Relaxed structures: Cmc21 MoP2(010) on C2/m GaTe(20-1)

6 cells of MoP2(010) on 2 of GaTe(20-1), with [20-1] along [010]; the film is strained by +4.4% and −2.3% in the plane and −0.1% along its normal. The learned potential PET-MAD placed the film on the substrate, for up to three pairs of terminations. DFT then relaxed up to 6 Å on each side of the interface, with the rest of the substrate held and the rest of the film rigid, and the same atoms of each slab alone.

The strained slab of Cmc21 MoP2(010) alone (36 Mo and 72 P atoms), relaxed in r2SCAN+rVV10:
108
Lattice="-8.1425 0 0 2.0356 -11.8419 0 0 0 28.8" pbc="T T F"
P -2.793 -10.261 6.679
P -0.419 -8.287 6.679
P -6.186 -6.313 6.679
P -3.811 -4.339 6.679
P -1.436 -2.366 6.679
P -7.204 -0.392 6.679
Mo -4.918 -10.124 7.888
Mo -2.543 -8.151 7.888
Mo -0.169 -6.177 7.888
Mo -5.936 -4.204 7.888
Mo -3.561 -2.23 7.888
Mo -1.186 -0.256 7.888
P -1.633 -11.578 8.03
P 0.742 -9.604 8.03
P -5.026 -7.63 8.03
P -2.65 -5.657 8.03
P -0.276 -3.683 8.03
P -6.043 -1.709 8.03
P -5.717 -11.569 9.653
P -3.342 -9.596 9.653
P -0.968 -7.622 9.653
P -6.735 -5.649 9.653
P -4.36 -3.675 9.653
P -1.985 -1.701 9.653
Mo -0.862 -10.11 9.865
Mo -6.63 -8.137 9.865
Mo -4.255 -6.163 9.865
Mo -1.88 -4.189 9.865
Mo -7.647 -2.216 9.865
Mo -5.273 -0.242 9.865
P 1.34 -10.322 11.057
P -4.428 -8.349 11.057
P -2.053 -6.375 11.057
P 0.322 -4.401 11.057
P -5.446 -2.428 11.057
P -3.071 -0.454 11.057
P -3.909 -11.332 12.187
P -1.534 -9.359 12.187
P 0.841 -7.385 12.187
P -4.927 -5.411 12.187
P -2.552 -3.438 12.187
P -0.177 -1.464 12.187
Mo -6.118 -11.093 13.345
Mo -3.744 -9.119 13.345
Mo -1.369 -7.145 13.345
Mo -7.136 -5.172 13.345
Mo -4.762 -3.198 13.345
Mo -2.387 -1.224 13.345
P -0.448 -10.578 13.626
P -6.215 -8.604 13.626
P -3.84 -6.63 13.626
P -1.466 -4.657 13.626
P -7.233 -2.683 13.626
P -4.858 -0.709 13.626
P -4.517 -10.576 15.178
P -2.142 -8.602 15.178
P 0.233 -6.628 15.178
P -5.535 -4.655 15.178
P -3.16 -2.681 15.178
P -0.785 -0.708 15.178
Mo -2.05 -11.092 15.456
Mo 0.325 -9.118 15.456
Mo -5.443 -7.145 15.456
Mo -3.068 -5.171 15.456
Mo -0.693 -3.198 15.456
Mo -6.46 -1.224 15.456
P 0.162 -11.33 16.614
P -5.606 -9.357 16.614
P -3.231 -7.383 16.614
P -0.856 -5.409 16.614
P -6.623 -3.436 16.614
P -4.248 -1.462 16.614
P -2.736 -10.319 17.756
P -0.361 -8.345 17.756
P -6.129 -6.371 17.756
P -3.754 -4.398 17.756
P -1.379 -2.424 17.756
P -7.147 -0.45 17.756
Mo -4.931 -10.112 18.92
Mo -2.557 -8.138 18.92
Mo -0.182 -6.165 18.92
Mo -5.949 -4.191 18.92
Mo -3.574 -2.217 18.92
Mo -1.2 -0.244 18.92
P -1.644 -11.569 19.154
P 0.731 -9.596 19.154
P -5.037 -7.622 19.154
P -2.662 -5.649 19.154
P -0.287 -3.675 19.154
P -6.054 -1.701 19.154
P -5.704 -11.575 20.826
P -3.329 -9.601 20.826
P -0.954 -7.628 20.826
P -6.722 -5.654 20.826
P -4.347 -3.68 20.826
P -1.972 -1.707 20.826
Mo -0.851 -10.121 20.886
Mo -6.619 -8.147 20.886
Mo -4.244 -6.174 20.886
Mo -1.869 -4.2 20.886
Mo -7.637 -2.226 20.886
Mo -5.262 -0.253 20.886
P 1.28 -10.259 22.175
P -4.488 -8.286 22.175
P -2.113 -6.312 22.175
P 0.262 -4.338 22.175
P -5.505 -2.365 22.175
P -3.131 -0.391 22.175
